Relaxed point defects in LaP5 (P21/m)

Each is one defect in a periodic cell, named by the atoms that it adds and removes. Nearby atoms may have rearranged, and its site needn't be the most stable one. Unless it was free, the lattice is the bulk crystal's, which may come from another functional.

One La vacancy (La7P40, charge -3), loosely relaxed in r2SCAN:
47
Lattice="-3.1246 0 -9.713 11.1486 0 -0.022 5.5743 -9.7073 -0.011" pbc="T T T"
La 3.28 -7.284 -9.662
La 8.897 -7.281 -9.728
La 1.612 -2.427 -9.715
La 7.183 -2.432 -9.73
P -1.188 -2.415 -8.316
P 4.389 -2.441 -8.329
P 12.745 -9.452 -8.216
P 7.154 -9.415 -8.22
P 1.596 -5.113 -8.194
P 7.156 -5.145 -8.22
P 10.681 -8.902 -7.983
P 10.68 -5.66 -7.982
P 5.101 -8.876 -7.856
P 5.102 -5.686 -7.857
P 9.899 -3.965 -6.771
P 4.324 -0.89 -6.761
P 4.266 -3.954 -6.706
P -1.307 -0.902 -6.693
P 10.244 -7.281 -6.578
P 4.694 -7.28 -6.411
P 2.292 -4.555 -6.185
P 7.875 -4.469 -6.243
P 2.301 -0.389 -6.235
P 7.865 -0.301 -6.196
La 7.54 -7.283 -5.126
La 6.061 -2.381 -4.663
La 0.488 -2.471 -4.648
P 11.321 -5.287 -3.552
P 5.733 -9.356 -3.488
P 11.323 -9.276 -3.549
P 5.738 -5.203 -3.489
P 3.283 -2.421 -3.289
P 8.854 -2.434 -3.299
P 14.834 -8.802 -3.105
P 3.69 -5.756 -3.085
P 9.311 -8.824 -3.019
P 9.31 -5.74 -3.019
P 8.521 -0.788 -1.853
P 2.947 -4.066 -1.845
P 8.513 -4.049 -1.828
P 2.937 -0.808 -1.817
P 12.004 -4.539 -1.58
P 6.43 -0.316 -1.565
P 14.836 -7.278 -1.5
P 6.451 -4.55 -1.506
P 0.874 -0.308 -1.497
P 9.22 -7.282 -1.427

One P vacancy (La8P39, charge +1), relaxed in r2SCAN:
47
Lattice="-3.1246 0 -9.713 11.1486 0 -0.022 5.5743 -9.7073 -0.011" pbc="T T T"
La 1.63 -2.43 -9.682
La 7.204 -2.425 -9.69
P 4.403 -2.472 -8.318
P -1.17 -2.389 -8.304
P 12.766 -9.359 -8.181
P 1.616 -5.208 -8.151
P 7.132 -9.143 -8.097
P 7.126 -5.419 -8.098
P 10.68 -8.871 -7.889
P 10.677 -5.693 -7.884
P 5.087 -8.79 -7.669
P 5.083 -5.785 -7.653
P 9.909 -3.94 -6.769
P 4.333 -0.917 -6.763
P 4.354 -3.942 -6.675
P -1.216 -0.915 -6.663
P 10.312 -7.284 -6.385
P 7.84 -4.387 -6.32
P 2.266 -0.468 -6.31
P 2.305 -4.423 -6.195
P 7.883 -0.426 -6.209
La 7.333 -7.275 -5.413
La 13.103 -7.279 -5.192
La 0.487 -2.441 -4.558
La 6.061 -2.406 -4.582
P 5.728 -9.302 -3.562
P 5.729 -5.25 -3.561
P 11.305 -9.286 -3.527
P 11.304 -5.274 -3.528
P 3.277 -2.42 -3.322
P 8.849 -2.435 -3.332
P 9.247 -8.791 -3.074
P 14.855 -8.796 -3.069
P 9.247 -5.769 -3.072
P 3.708 -5.763 -3.047
P 8.519 -4.052 -1.871
P 2.955 -4.041 -1.866
P 2.944 -0.802 -1.863
P 8.528 -0.812 -1.876
P 6.434 -4.55 -1.575
P 12.02 -4.515 -1.562
P 0.857 -0.306 -1.568
P 9.204 -7.281 -1.472
P 14.828 -7.279 -1.469
P 6.444 -0.338 -1.549
La 12.02 -7.281 -0.178
La 6.469 -7.283 -0.044

One P vacancy (La8P39, charge -1), relaxed in r2SCAN:
47
Lattice="-3.1246 0 -9.713 11.1486 0 -0.022 5.5743 -9.7073 -0.011" pbc="T T T"
La 7.201 -2.426 -9.708
La 3.428 -7.281 -9.645
P -1.159 -2.444 -8.352
P 4.41 -2.392 -8.357
P 7.131 -9.441 -8.231
P 7.044 -5.226 -8.187
P 12.772 -9.325 -8.149
P 1.612 -5.242 -8.117
P 10.681 -8.865 -7.864
P 10.665 -5.69 -7.866
P 5.18 -8.81 -7.546
P 5.072 -5.765 -7.451
P 9.887 -3.943 -6.769
P 4.328 -3.869 -6.713
P -1.213 -0.946 -6.722
P 4.347 -0.902 -6.74
P 10.25 -7.276 -6.376
P 7.848 -4.41 -6.294
P 2.312 -0.432 -6.267
P 2.303 -4.397 -6.182
P 7.916 -0.412 -6.192
La 7.21 -7.274 -5.551
La 13.103 -7.258 -5.223
La 0.469 -2.44 -4.633
La 6.052 -2.394 -4.634
P 5.735 -9.318 -3.552
P 11.308 -9.29 -3.57
P 11.302 -5.256 -3.566
P 5.731 -5.233 -3.555
P 3.256 -2.431 -3.309
P 8.836 -2.432 -3.323
P 9.254 -8.797 -3.094
P 14.87 -8.787 -3.06
P 9.254 -5.769 -3.097
P 3.72 -5.772 -3.037
P 2.927 -4.062 -1.859
P 8.53 -4.065 -1.871
P 2.953 -0.796 -1.858
P 8.511 -0.799 -1.875
P 6.464 -4.6 -1.551
P 12.001 -4.569 -1.575
P 6.433 -0.299 -1.577
P 9.245 -7.282 -1.494
P 0.882 -0.267 -1.539
P 14.861 -7.279 -1.446
La 11.995 -7.292 -0.048
La 4.76 -2.46 -0.01

One P vacancy (La8P39, charge -3), loosely relaxed in r2SCAN:
47
Lattice="-3.1246 0 -9.713 11.1486 0 -0.022 5.5743 -9.7073 -0.011" pbc="T T T"
La 3.353 -7.16 -9.553
La 1.686 -2.425 -9.636
P 4.444 -2.381 -8.468
P 7.05 -9.358 -8.305
P -1.181 -2.446 -8.296
P 12.741 -9.344 -8.231
P 7.223 -5.209 -8.157
P 5.011 -8.913 -7.855
P 10.675 -8.8 -7.938
P 10.821 -5.617 -7.846
P 1.793 -5.081 -7.833
P 5.113 -5.524 -7.668
P 4.208 -0.862 -6.984
P 9.983 -3.925 -6.696
P -1.336 -0.94 -6.695
P 4.764 -7.3 -6.397
P 10.289 -7.244 -6.449
P 2.224 -0.373 -6.355
P 7.745 -0.498 -6.266
P 8.001 -4.55 -6.201
P 2.419 -4.369 -5.865
La 5.316 -3.207 -5.754
La 13.098 -7.214 -5.172
La 7.537 -7.292 -5.081
La 0.472 -2.459 -4.534
P 11.328 -9.42 -3.571
P 5.773 -9.311 -3.471
P 11.261 -5.261 -3.532
P 5.735 -5.244 -3.498
P 3.301 -2.412 -3.352
P 8.772 -2.431 -3.249
P 9.355 -8.814 -3.028
P 14.887 -8.792 -3.01
P 3.718 -5.784 -3.003
P 9.257 -5.766 -2.955
P 2.96 -4.011 -1.885
P 8.467 -4.042 -1.792
P 2.991 -0.83 -1.843
P 8.494 -0.788 -1.81
P 12.026 -4.514 -1.587
P 6.408 -4.587 -1.501
P 0.931 -0.273 -1.48
P 6.433 -0.233 -1.526
P 9.245 -7.311 -1.386
P 14.871 -7.27 -1.4
La 12.045 -7.205 -0.028
La 10.303 -2.391 -0.041

One P vacancy (La8P39, charge -2, atomic moments summing to 0.5 μB), loosely relaxed in r2SCAN:
47
Lattice="-3.1246 0 -9.713 11.1486 0 -0.022 5.5743 -9.7073 -0.011" pbc="T T T"
La 7.187 -2.397 -9.732
La 3.368 -7.17 -9.591
La 1.702 -2.423 -9.594
P 4.463 -2.402 -8.439
P 7.04 -9.355 -8.299
P -1.183 -2.451 -8.276
P 12.732 -9.323 -8.229
P 7.225 -5.224 -8.143
P 10.659 -8.79 -7.929
P 4.996 -8.921 -7.843
P 10.782 -5.626 -7.819
P 1.79 -5.176 -7.806
P 5.116 -5.521 -7.634
P 4.206 -0.869 -6.975
P 9.995 -3.916 -6.664
P -1.34 -0.945 -6.684
P 4.773 -7.312 -6.382
P 10.326 -7.252 -6.406
P 2.203 -0.412 -6.362
P 7.727 -0.499 -6.271
P 8.015 -4.559 -6.194
P 2.361 -4.184 -5.999
La 5.422 -3.138 -5.707
La 7.532 -7.3 -5.088
La 13.111 -7.264 -5.147
La 0.425 -2.435 -4.446
P 11.344 -9.441 -3.571
P 5.764 -9.286 -3.467
P 11.297 -5.298 -3.537
P 5.753 -5.239 -3.489
P 3.306 -2.42 -3.386
P 8.665 -2.427 -3.312
P 9.364 -8.822 -3.049
P 14.874 -8.8 -2.999
P 3.729 -5.769 -3.014
P 9.266 -5.767 -2.986
P 2.971 -3.997 -1.896
P 3.004 -0.844 -1.875
P 8.479 -4.034 -1.825
P 8.485 -0.81 -1.821
P 12.029 -4.482 -1.61
P 6.424 -4.578 -1.491
P 0.936 -0.304 -1.498
P 6.432 -0.237 -1.516
P 9.249 -7.312 -1.418
P 14.85 -7.258 -1.41
La 12.031 -7.195 -0.062

One interstitial La atom (La9P40, charge +3), loosely relaxed in r2SCAN:
49
Lattice="-3.1246 0 -9.713 11.1486 0 -0.022 5.5743 -9.7073 -0.011" pbc="T T T"
La 7.16 -2.697 -9.708
La 1.587 -2.16 -9.691
La 8.941 -7.284 -9.637
P 7.011 -0.17 -8.256
P 1.432 -4.687 -8.242
P 4.313 -2.542 -8.243
P -1.266 -2.318 -8.229
P 7.134 -9.234 -8.068
P 7.133 -5.329 -8.069
P 10.633 -9.063 -7.957
La 2.451 -7.282 -7.96
P 10.63 -5.502 -7.953
P 5.048 -8.81 -7.722
P 5.048 -5.755 -7.722
P 9.831 -3.877 -6.682
P 4.263 -0.982 -6.674
P 10.714 -7.283 -6.584
P 4.251 -4.014 -6.625
P -1.323 -0.844 -6.613
P 2.202 -4.644 -6.19
P 7.819 -4.394 -6.191
P 2.249 -0.469 -6.184
P 7.776 -0.212 -6.203
P 4.754 -7.282 -6.143
La 7.659 -7.285 -5.447
La 6.054 -2.465 -4.621
La 0.479 -2.391 -4.611
La 13.019 -7.284 -4.494
P 11.263 -9.463 -3.562
P 11.264 -5.102 -3.562
P 5.758 -9.29 -3.514
P 5.759 -5.276 -3.512
P 3.271 -2.483 -3.33
P 8.845 -2.376 -3.341
P 9.289 -8.807 -3.084
P 9.29 -5.758 -3.084
P 14.938 -8.804 -2.795
P 3.79 -5.762 -2.773
P 8.499 -4.03 -1.927
P 2.925 -0.829 -1.916
P 2.947 -3.987 -1.75
P 8.52 -0.872 -1.762
La 6.709 -7.286 -1.631
P 6.395 -4.329 -1.614
P 0.82 -0.533 -1.606
P 9.567 -7.282 -1.506
P 12.051 -4.667 -1.537
P 6.475 -0.194 -1.526
P 14.936 -7.282 -1.159

One interstitial La atom (La9P40, charge +2, atomic moments summing to 0.4 μB), loosely relaxed in r2SCAN:
49
Lattice="-3.1246 0 -9.713 11.1486 0 -0.022 5.5743 -9.7073 -0.011" pbc="T T T"
La 7.143 -2.695 -9.716
La 1.568 -2.16 -9.697
La 8.928 -7.28 -9.62
P 1.453 -4.665 -8.236
P 4.297 -2.536 -8.249
P -1.283 -2.326 -8.233
P 7.031 -0.193 -8.248
P 7.12 -9.24 -8.083
P 7.119 -5.32 -8.084
P 10.651 -9.061 -7.977
P 10.649 -5.505 -7.973
La 2.415 -7.282 -7.925
P 5.036 -8.82 -7.729
P 5.037 -5.746 -7.73
P 9.84 -3.887 -6.687
P 4.271 -0.974 -6.681
P 10.69 -7.284 -6.594
P 4.262 -4 -6.62
P -1.313 -0.859 -6.606
P 4.755 -7.282 -6.157
P 2.212 -4.586 -6.172
P 7.828 -4.415 -6.194
P 2.258 -0.448 -6.189
P 7.785 -0.273 -6.182
La 7.652 -7.286 -5.388
La 13.058 -7.283 -4.57
La 6.076 -2.497 -4.594
La 0.508 -2.362 -4.594
P 11.284 -9.465 -3.55
P 11.286 -5.1 -3.552
P 5.749 -9.262 -3.502
P 5.75 -5.307 -3.5
P 3.29 -2.504 -3.331
P 8.866 -2.354 -3.34
P 9.298 -8.804 -3.107
P 9.3 -5.76 -3.108
P 14.929 -8.774 -2.791
P 3.78 -5.791 -2.77
P 8.504 -4.024 -1.95
P 2.931 -0.835 -1.939
P 8.521 -0.865 -1.752
P 2.948 -3.992 -1.742
La 6.663 -7.285 -1.56
P 6.401 -4.301 -1.641
P 0.826 -0.564 -1.634
P 9.553 -7.281 -1.529
P 12.048 -4.646 -1.528
P 6.472 -0.21 -1.515
P 14.869 -7.281 -1.142

One interstitial P atom (La8P41, charge +1), loosely relaxed in r2SCAN:
49
Lattice="-3.1246 0 -9.713 11.1486 0 -0.022 5.5743 -9.7073 -0.011" pbc="T T T"
P 4.421 -2.426 -8.478
P 9.857 -2.426 -8.334
P 12.818 -9.381 -8.22
P 7.202 -9.344 -8.153
P 7.243 -5.179 -8.208
P 1.628 -5.218 -8.147
P 10.743 -8.85 -7.963
P 5.168 -5.71 -7.952
P 5.116 -8.91 -7.802
P 10.69 -5.649 -7.816
P 4.519 -3.918 -6.878
P 1.558 -2.428 -6.908
P 4.519 -0.935 -6.877
P 9.901 -3.912 -6.689
P -1.249 -0.941 -6.666
P 10.326 -7.32 -6.42
P 4.751 -7.237 -6.407
P 2.468 -4.347 -6.26
P 2.468 -0.511 -6.257
P 7.885 -4.493 -6.22
P 7.884 -0.36 -6.221
La 13.087 -7.268 -5.152
La 7.514 -7.293 -5.144
La 6.093 -2.426 -4.685
La 0.374 -2.425 -4.295
P 11.322 -9.311 -3.56
P 11.258 -5.302 -3.556
P 5.685 -9.256 -3.545
P 5.749 -5.249 -3.549
P 3.306 -2.428 -3.377
P 8.745 -2.428 -3.237
P 9.295 -8.788 -3.07
P 3.722 -5.772 -3.058
P 14.812 -8.778 -3.032
P 9.237 -5.783 -3.021
P 2.928 -4.047 -1.931
P 2.928 -0.808 -1.932
P 8.474 -4.086 -1.813
P 8.472 -0.768 -1.814
P 12.003 -4.52 -1.626
P 0.854 -0.336 -1.605
P 6.408 -4.606 -1.541
P 6.407 -0.25 -1.542
P 9.225 -7.315 -1.435
P 14.798 -7.247 -1.446
La 12.02 -7.238 -0.055
La 4.722 -2.428 -0.104
La 6.447 -7.326 -0.047
La 10.307 -2.426 -0.025

One interstitial P atom (La8P41, charge +3), relaxed in r2SCAN:
49
Lattice="-3.1246 0 -9.713 11.1486 0 -0.022 5.5743 -9.7073 -0.011" pbc="T T T"
La 8.91 -7.283 -9.699
La 7.245 -2.498 -9.68
La 1.671 -2.356 -9.671
P -1.142 -2.496 -8.286
P 4.43 -2.361 -8.296
P 2.494 -7.279 -8.246
P 7.204 -9.274 -8.086
P 5.065 -8.998 -8.121
P 5.065 -5.56 -8.121
P 7.204 -5.284 -8.088
P 12.726 -9.338 -7.985
P 1.577 -5.22 -7.962
P 10.612 -8.832 -7.696
P 10.612 -5.73 -7.697
P 4.272 -7.279 -6.866
P 4.4 -3.939 -6.764
P -1.174 -0.915 -6.755
P 9.918 -3.936 -6.647
P 4.343 -0.921 -6.636
P 10.386 -7.281 -6.174
P 7.88 -4.44 -6.162
P 2.305 -0.416 -6.151
P 2.4 -4.471 -6.092
P 7.974 -0.384 -6.105
La 7.496 -7.28 -5.325
La 13.133 -7.281 -4.87
La 6.142 -2.488 -4.559
La 0.568 -2.367 -4.547
P 11.355 -9.381 -3.541
P 5.76 -9.254 -3.505
P 5.763 -5.309 -3.499
P 11.359 -5.18 -3.536
P 8.929 -2.378 -3.353
P 3.358 -2.482 -3.341
P 9.328 -8.81 -3.091
P 9.332 -5.752 -3.089
P 14.882 -8.81 -2.938
P 3.735 -5.754 -2.914
P 8.593 -4.011 -1.919
P 3.017 -0.847 -1.911
P 2.975 -4.01 -1.801
P 8.547 -0.848 -1.815
P 6.472 -4.303 -1.654
P 0.894 -0.561 -1.654
P 9.457 -7.281 -1.505
P 12.054 -4.565 -1.526
P 6.476 -0.292 -1.522
P 14.709 -7.282 -1.356
La 6.535 -7.289 -1.328

One interstitial P atom (La8P41, charge -1), loosely relaxed in r2SCAN:
49
Lattice="-3.1246 0 -9.713 11.1486 0 -0.022 5.5743 -9.7073 -0.011" pbc="T T T"
La 8.938 -7.284 -9.679
La 3.286 -7.284 -9.589
La 7.221 -2.455 -9.642
La 1.642 -2.4 -9.637
P 7.178 -9.374 -8.165
P 12.73 -9.41 -8.151
P 7.181 -5.191 -8.163
P -1.148 -2.428 -8.215
P 4.424 -2.429 -8.228
P 1.581 -5.152 -8.129
P 5.07 -8.955 -7.867
P 5.072 -5.609 -7.871
P 10.668 -8.898 -7.801
P 10.669 -5.665 -7.801
P 9.858 -3.952 -6.645
P 4.344 -3.93 -6.612
P -1.232 -0.928 -6.598
P 4.283 -0.904 -6.635
P 4.707 -7.28 -6.448
P 10.375 -7.281 -6.321
P 2.307 -4.468 -6.159
P 7.802 -4.393 -6.19
P 2.227 -0.461 -6.18
P 7.878 -0.392 -6.171
La 7.502 -7.281 -5.208
La 13.155 -7.283 -5.071
La 0.496 -2.482 -4.566
La 6.067 -2.373 -4.578
P 5.742 -9.359 -3.542
P 5.742 -5.203 -3.54
P 11.422 -9.282 -3.414
P 11.422 -5.278 -3.415
P 9.314 -8.96 -3.307
P 9.314 -5.601 -3.306
P 3.282 -2.462 -3.287
P 8.857 -2.396 -3.295
P 14.888 -8.818 -3.019
P 3.74 -5.746 -2.997
P 8.569 -7.281 -2.118
P 8.535 -4.059 -1.885
P 2.959 -0.798 -1.877
P 2.983 -4.043 -1.794
P 8.558 -0.814 -1.803
P 6.454 -4.552 -1.552
P 0.878 -0.308 -1.545
P 14.859 -7.282 -1.447
P 12.074 -4.567 -1.423
P 6.499 -0.29 -1.413
P 9.263 -7.299 -0.191

La in place of one P atom (La9P39, charge +2), loosely relaxed in r2SCAN:
48
Lattice="-3.1246 0 -9.713 11.1486 0 -0.022 5.5743 -9.7073 -0.011" pbc="T T T"
La 8.92 -7.281 -9.453
P -1.136 -2.546 -8.457
P 4.439 -2.317 -8.46
P 12.897 -9.345 -8.26
P 7.183 -9.343 -8.152
P 1.752 -5.218 -8.234
P 7.183 -5.216 -8.152
P 10.866 -8.808 -7.758
P 10.868 -5.756 -7.759
P 5.134 -8.849 -7.697
P 5.145 -5.722 -7.666
P 4.384 -3.858 -6.881
P -1.19 -1.001 -6.884
P 10.031 -3.955 -6.793
P 4.452 -0.901 -6.778
P 2.367 -4.369 -6.295
P 7.942 -0.491 -6.313
La 3.093 -7.285 -6.249
P 10.767 -7.28 -6.159
P 8.026 -4.463 -6.246
P 2.448 -0.388 -6.232
La 7.512 -7.276 -5.463
La 6.1 -2.591 -4.767
La 0.522 -2.259 -4.754
P 5.779 -9.231 -3.62
P 5.784 -5.325 -3.61
P 11.108 -4.825 -3.625
P 5.533 -0.023 -3.62
La 12.343 -7.278 -3.307
P 3.264 -2.469 -3.331
P 8.839 -2.386 -3.339
P 9.193 -8.881 -3.15
P 14.909 -8.792 -3.129
P 3.765 -5.766 -3.104
P 9.194 -5.677 -3.147
P 2.935 -4.081 -1.896
P 8.464 -4.017 -1.882
P 2.888 -0.835 -1.876
P 8.506 -0.77 -1.908
P 9.548 -7.28 -1.658
P 11.995 -4.671 -1.598
P 6.397 -4.53 -1.633
P 0.82 -0.32 -1.632
P 6.417 -0.18 -1.592
P 14.819 -7.28 -1.516
La 6.616 -7.282 -0.291
La 10.35 -2.442 -0.059
La 4.778 -2.408 -0.048

La in place of one P atom (La9P39, charge +4), loosely relaxed in r2SCAN:
48
Lattice="-3.1246 0 -9.713 11.1486 0 -0.022 5.5743 -9.7073 -0.011" pbc="T T T"
La 8.991 -7.278 -9.542
P -1.157 -2.466 -8.392
P 4.418 -2.393 -8.406
P 12.908 -9.37 -8.237
P 1.759 -5.192 -8.216
P 7.213 -9.147 -8.084
P 7.218 -5.408 -8.083
P 5.121 -8.846 -7.874
P 5.127 -5.72 -7.867
P 10.867 -8.823 -7.759
P 10.868 -5.74 -7.756
P 4.43 -3.911 -6.814
P 10.022 -3.928 -6.775
P -1.146 -0.944 -6.802
P 4.445 -0.928 -6.768
P 2.379 -4.391 -6.266
P 7.958 -4.402 -6.315
P 2.378 -0.458 -6.313
P 7.954 -0.458 -6.274
La 3.18 -7.279 -6.235
P 10.845 -7.281 -6.169
La 7.627 -7.282 -5.383
La 6.119 -2.628 -4.651
La 0.544 -2.224 -4.636
P 5.784 -9.166 -3.617
P 5.787 -5.392 -3.612
P 11.074 -4.824 -3.644
P 5.498 -0.029 -3.634
P 8.875 -2.392 -3.351
La 12.308 -7.28 -3.315
P 3.3 -2.463 -3.341
P 9.175 -8.884 -3.13
P 14.893 -8.786 -3.131
P 3.748 -5.774 -3.106
P 9.176 -5.678 -3.13
P 2.928 -4.073 -1.916
P 8.448 -4.005 -1.892
P 2.873 -0.85 -1.882
P 8.5 -0.779 -1.929
P 6.361 -4.48 -1.677
P 0.786 -0.371 -1.672
P 9.529 -7.281 -1.645
P 11.986 -4.653 -1.623
P 6.409 -0.198 -1.612
P 14.781 -7.281 -1.521
La 6.565 -7.281 -0.383
La 10.336 -2.458 -0.035
La 4.761 -2.393 -0.019

La in place of one P atom (La9P39, charge -2), loosely relaxed in r2SCAN:
48
Lattice="-3.1246 0 -9.713 11.1486 0 -0.022 5.5743 -9.7073 -0.011" pbc="T T T"
La 1.694 -2.454 -9.57
La 7.267 -2.452 -9.59
P 7.077 -9.401 -8.381
P 7.071 -5.206 -8.388
P 12.642 -9.372 -8.347
P 1.496 -5.243 -8.324
P 4.96 -8.982 -8.182
P 4.958 -5.637 -8.169
P -1.136 -2.558 -8.17
P 4.446 -2.35 -8.169
P 10.599 -8.861 -7.914
P 10.601 -5.751 -7.914
P 4.271 -4.085 -6.797
P -1.298 -0.825 -6.795
P 9.782 -4.102 -6.658
P 4.205 -0.799 -6.642
P 10.462 -7.306 -6.396
P 2.267 -4.75 -6.299
P 7.723 -4.65 -6.328
P 2.147 -0.255 -6.31
P 7.851 -0.154 -6.315
La 4.621 -7.318 -5.889
La 7.918 -7.306 -4.756
La 6.009 -2.501 -4.821
La 0.432 -2.398 -4.79
La 12.782 -7.303 -4.453
P 5.832 -9.299 -3.545
P 5.835 -5.297 -3.543
P 3.19 -2.469 -3.414
P 8.758 -2.438 -3.417
P 11.427 -9.565 -3.242
P 11.429 -5.045 -3.238
P 14.901 -8.845 -3.12
P 3.758 -5.764 -3.1
P 9.416 -8.936 -2.931
P 9.417 -5.673 -2.926
P 3.108 -3.987 -1.83
P 8.519 -3.941 -1.81
P 2.947 -0.965 -1.806
P 8.677 -0.916 -1.837
P 14.623 -7.303 -1.57
P 9.124 -7.307 -1.455
P 6.462 -4.475 -1.525
P 0.887 -0.444 -1.528
P 12.25 -4.469 -1.268
P 6.668 -0.436 -1.263
La 6.3 -7.311 -0.275
La 11.924 -7.306 -0.15

La in place of one P atom (La9P39, charge +3, atomic moments summing to 0.5 μB), loosely relaxed in r2SCAN:
48
Lattice="-3.1246 0 -9.713 11.1486 0 -0.022 5.5743 -9.7073 -0.011" pbc="T T T"
La 8.96 -7.28 -9.497
P -1.145 -2.508 -8.429
P 4.43 -2.35 -8.44
P 12.91 -9.365 -8.248
P 1.764 -5.197 -8.225
P 7.207 -9.254 -8.116
P 7.208 -5.299 -8.118
P 5.135 -8.844 -7.766
P 10.875 -8.817 -7.756
P 5.143 -5.723 -7.752
P 10.877 -5.745 -7.755
P 4.415 -3.877 -6.852
P 10.035 -3.938 -6.785
P -1.16 -0.979 -6.843
P 4.457 -0.917 -6.775
P 2.385 -4.378 -6.277
P 8.001 -4.427 -6.274
P 7.959 -0.475 -6.288
P 2.42 -0.43 -6.267
La 3.126 -7.281 -6.23
P 10.794 -7.281 -6.165
La 7.547 -7.279 -5.432
La 6.107 -2.606 -4.696
La 0.532 -2.246 -4.68
P 5.773 -9.201 -3.627
P 5.775 -5.356 -3.621
P 11.081 -4.833 -3.64
P 5.505 -0.021 -3.633
La 12.325 -7.28 -3.326
P 3.286 -2.463 -3.329
P 8.857 -2.392 -3.339
P 9.176 -8.878 -3.141
P 14.896 -8.788 -3.133
P 3.749 -5.771 -3.109
P 9.176 -5.682 -3.139
P 2.928 -4.079 -1.907
P 8.45 -4.017 -1.884
P 2.876 -0.837 -1.875
P 8.501 -0.772 -1.919
P 6.372 -4.511 -1.661
P 0.797 -0.342 -1.657
P 9.536 -7.281 -1.648
P 11.985 -4.661 -1.619
P 6.408 -0.191 -1.611
P 14.806 -7.28 -1.518
La 6.596 -7.283 -0.328
La 10.345 -2.45 -0.058
La 4.771 -2.4 -0.046

La in place of one P atom (La9P39, charge +1, atomic moments summing to 0.4 μB), loosely relaxed in r2SCAN:
48
Lattice="-3.1246 0 -9.713 11.1486 0 -0.022 5.5743 -9.7073 -0.011" pbc="T T T"
La 8.889 -7.279 -9.459
P 4.424 -2.294 -8.454
P -1.15 -2.564 -8.448
P 12.894 -9.331 -8.256
P 7.18 -9.355 -8.15
P 1.748 -5.231 -8.232
P 7.178 -5.203 -8.15
P 5.125 -8.852 -7.76
P 10.855 -8.801 -7.763
P 10.858 -5.76 -7.763
P 5.128 -5.715 -7.745
P 4.381 -3.866 -6.905
P -1.191 -0.992 -6.901
P 10.023 -3.965 -6.775
P 4.446 -0.889 -6.763
P 2.367 -4.371 -6.299
P 7.943 -0.488 -6.316
La 3.176 -7.285 -6.206
P 10.789 -7.28 -6.164
P 8.022 -4.477 -6.228
P 2.445 -0.375 -6.216
La 7.545 -7.278 -5.399
La 6.091 -2.602 -4.775
La 0.516 -2.248 -4.76
P 5.79 -9.204 -3.619
P 5.794 -5.352 -3.613
P 11.112 -4.824 -3.619
P 5.538 -0.028 -3.612
P 8.828 -2.387 -3.354
La 12.336 -7.28 -3.289
P 3.254 -2.47 -3.346
P 9.198 -8.864 -3.158
P 9.199 -5.696 -3.154
P 14.919 -8.785 -3.133
P 3.775 -5.775 -3.109
P 2.935 -4.077 -1.905
P 8.469 -4.013 -1.884
P 2.894 -0.84 -1.878
P 8.507 -0.775 -1.915
P 9.537 -7.281 -1.643
P 12.001 -4.676 -1.591
P 6.403 -4.515 -1.627
P 0.828 -0.338 -1.624
P 6.424 -0.175 -1.582
P 14.801 -7.281 -1.518
La 6.614 -7.279 -0.265
La 10.345 -2.446 -0.06
La 4.77 -2.403 -0.049

La in place of one P atom (La9P39, charge -1, atomic moments summing to 0.5 μB), loosely relaxed in r2SCAN:
48
Lattice="-3.1246 0 -9.713 11.1486 0 -0.022 5.5743 -9.7073 -0.011" pbc="T T T"
La 1.704 -2.472 -9.582
La 7.276 -2.434 -9.595
P 7.06 -9.417 -8.393
P 7.054 -5.194 -8.398
P 12.642 -9.352 -8.347
P 1.495 -5.262 -8.328
P 4.961 -8.975 -8.156
P 4.449 -2.357 -8.151
P 4.958 -5.641 -8.145
P -1.129 -2.549 -8.148
P 10.595 -8.861 -7.917
P 10.596 -5.75 -7.918
P 4.253 -4.082 -6.799
P -1.317 -0.826 -6.793
P 9.769 -4.112 -6.659
P 4.193 -0.789 -6.644
P 10.452 -7.305 -6.404
P 2.248 -4.746 -6.312
P 7.715 -4.663 -6.334
P 2.14 -0.242 -6.317
P 7.828 -0.161 -6.322
La 4.591 -7.315 -5.84
La 5.998 -2.506 -4.866
La 7.922 -7.304 -4.759
La 0.42 -2.396 -4.841
La 12.726 -7.302 -4.443
P 5.821 -9.316 -3.551
P 5.824 -5.288 -3.548
P 3.168 -2.465 -3.429
P 8.736 -2.444 -3.436
P 11.457 -9.64 -3.211
P 11.458 -4.972 -3.203
P 14.905 -8.858 -3.072
P 9.461 -8.957 -2.962
P 3.76 -5.75 -3.05
P 9.461 -5.654 -2.956
P 8.681 -0.923 -1.859
P 3.109 -3.98 -1.848
P 8.524 -3.948 -1.826
P 2.953 -0.958 -1.823
P 9.158 -7.307 -1.511
P 14.632 -7.304 -1.543
P 6.476 -4.5 -1.532
P 0.902 -0.413 -1.533
P 12.276 -4.48 -1.226
P 6.698 -0.422 -1.221
La 6.33 -7.31 -0.284
La 11.907 -7.306 -0.132

P in place of one La atom (La7P41, charge -2), loosely relaxed in r2SCAN:
48
Lattice="-3.1246 0 -9.713 11.1486 0 -0.022 5.5743 -9.7073 -0.011" pbc="T T T"
La 3.264 -7.324 -9.684
La 8.878 -7.288 -9.713
La 1.563 -2.443 -9.714
P 7.194 -9.488 -8.272
P -1.243 -2.46 -8.327
P 4.334 -2.5 -8.302
P 12.75 -9.498 -8.201
P 7.165 -5.155 -8.207
P 1.66 -5.2 -8.056
P 5.116 -8.946 -8.017
P 10.684 -8.941 -7.96
P 5.101 -5.748 -7.881
P 10.712 -5.678 -7.884
P 4.406 -3.991 -6.682
P 9.891 -3.963 -6.732
P -1.26 -0.919 -6.736
P 4.296 -0.933 -6.745
P 4.662 -7.353 -6.454
P 10.217 -7.332 -6.546
P 2.253 -0.472 -6.262
P 7.866 -4.483 -6.222
P 7.931 -0.288 -6.181
P 2.393 -4.606 -6.055
La 7.504 -7.323 -5.164
P 2.863 -6.478 -4.958
La 6.089 -2.347 -4.664
La 0.44 -2.453 -4.544
P 11.288 -9.255 -3.557
P 11.192 -5.284 -3.595
P 5.748 -5.176 -3.552
P 5.705 -9.336 -3.533
P 3.28 -2.398 -3.322
P 14.8 -8.818 -3.157
P 8.822 -2.452 -3.239
P 3.703 -5.704 -3.097
P 9.27 -8.809 -3.028
P 9.197 -5.751 -3.013
P 2.864 -4.024 -1.88
P 8.418 -4.077 -1.792
P 2.902 -0.811 -1.839
P 8.466 -0.772 -1.836
P 14.752 -7.261 -1.585
P 11.933 -4.549 -1.636
P 6.374 -0.3 -1.57
P 6.338 -4.588 -1.514
P 0.821 -0.335 -1.542
P 9.195 -7.292 -1.412
La 10.264 -2.453 -0.04
